Relaxed crystal structures

K3CuO4 (Immm), relaxed in r2SCAN:
{"group": "Immm", "cell": {"a": 5.932, "b": 6.38, "c": 7.251}, "sites": [["K", "2a", 0, 0, 0], ["K", "4j", 0.5, 0, 0.2549], ["Cu", "2c", 0.5, 0.5, 0], ["O", "8n", 0.3094, 0.2833, 0]]}

Cu2ZnO4 (I41/amd), no spin, relaxed in r2SCAN:
{"group": "I4_1/amd", "origin": 2, "cell": {"a": 5.404, "c": 10.472}, "sites": [["Zn", "4a", 0, 0.75, 0.125], ["Cu", "8d", 0, 0, 0.5], ["O", "16h", 0, 0.4777, 0.2486]]}

Cu4GeO8 (F-43m), relaxed in r2SCAN:
{"group": "F-43m", "cell": {"a": 8.181}, "sites": [["Ge", "4a", 0, 0, 0], ["Cu", "16e", 0.6213, 0.6213, 0.6213], ["O", "16e", 0.8732, 0.8732, 0.8732], ["O", "16e", 0.387, 0.387, 0.387]]}

Cu2MgO4 (R-3m), relaxed in r2SCAN:
{"group": "R-3m", "cell": {"a": 2.943, "c": 27.611}, "sites": [["Mg", "3a", 0, 0, 0], ["Cu", "6c", 0, 0, 0.4228], ["O", "6c", 0, 0, 0.2906], ["O", "6c", 0, 0, 0.1227]]}

LiCuO2 (Pmmn), relaxed in r2SCAN:
{"group": "Pmmn", "origin": 2, "cell": {"a": 2.887, "b": 3.986, "c": 5.907}, "sites": [["Li", "2a", 0.25, 0.25, 0.1051], ["Cu", "2a", 0.25, 0.25, 0.6356], ["O", "2b", 0.25, 0.75, 0.6032], ["O", "2b", 0.25, 0.75, 0.1451]]}

Cu3Co2O8 (R3m), relaxed in r2SCAN:
{"group": "R3m", "cell": {"a": 5.746, "c": 13.959}, "sites": [["Co", "3a", 0, 0, 0], ["Co", "3a", 0, 0, 0.6242], ["Cu", "9b", 0.8303, 0.1697, 0.7945], ["O", "3a", 0, 0, 0.8709], ["O", "9b", 0.1554, 0.8446, 0.7093], ["O", "3a", 0, 0, 0.3904], ["O", "9b", 0.5212, 0.4788, 0.8779]]}

Ba3CuO5 (I4/mcm), relaxed in r2SCAN:
{"group": "I4/mcm", "cell": {"a": 7.276, "c": 11.64}, "sites": [["Ba", "4a", 0, 0, 0.25], ["Ba", "8h", 0.6747, 0.1747, 0], ["Cu", "4b", 0, 0.5, 0.25], ["O", "4c", 0, 0, 0], ["O", "16l", 0.1382, 0.6382, 0.1527]]}

Cu2ZnO4 (I41/a), relaxed in r2SCAN:
{"group": "I4_1/a", "origin": 2, "cell": {"a": 5.924, "c": 8.123}, "sites": [["Zn", "4b", 0, 0.25, 0.625], ["Cu", "8c", 0, 0, 0], ["O", "16f", 0.2485, 0.1845, 0.0287]]}

Cu2ZnO4 (Imma), relaxed in r2SCAN:
{"group": "Imma", "cell": {"a": 5.838, "b": 5.963, "c": 8.208}, "sites": [["Cu", "4e", 0, 0.25, 0.8725], ["Zn", "4b", 0, 0, 0.5], ["Cu", "4c", 0.25, 0.25, 0.25], ["O", "8h", 0, 0.5232, 0.7516], ["O", "8i", 0.2666, 0.25, 0.0079]]}

Cu3O4 (I41/amd), relaxed in r2SCAN:
{"group": "I4_1/amd", "origin": 2, "cell": {"a": 6.01, "c": 7.597}, "sites": [["Cu", "4a", 0, 0.75, 0.125], ["Cu", "8d", 0, 0, 0.5], ["O", "16h", 0, 0.4662, 0.2416]]}
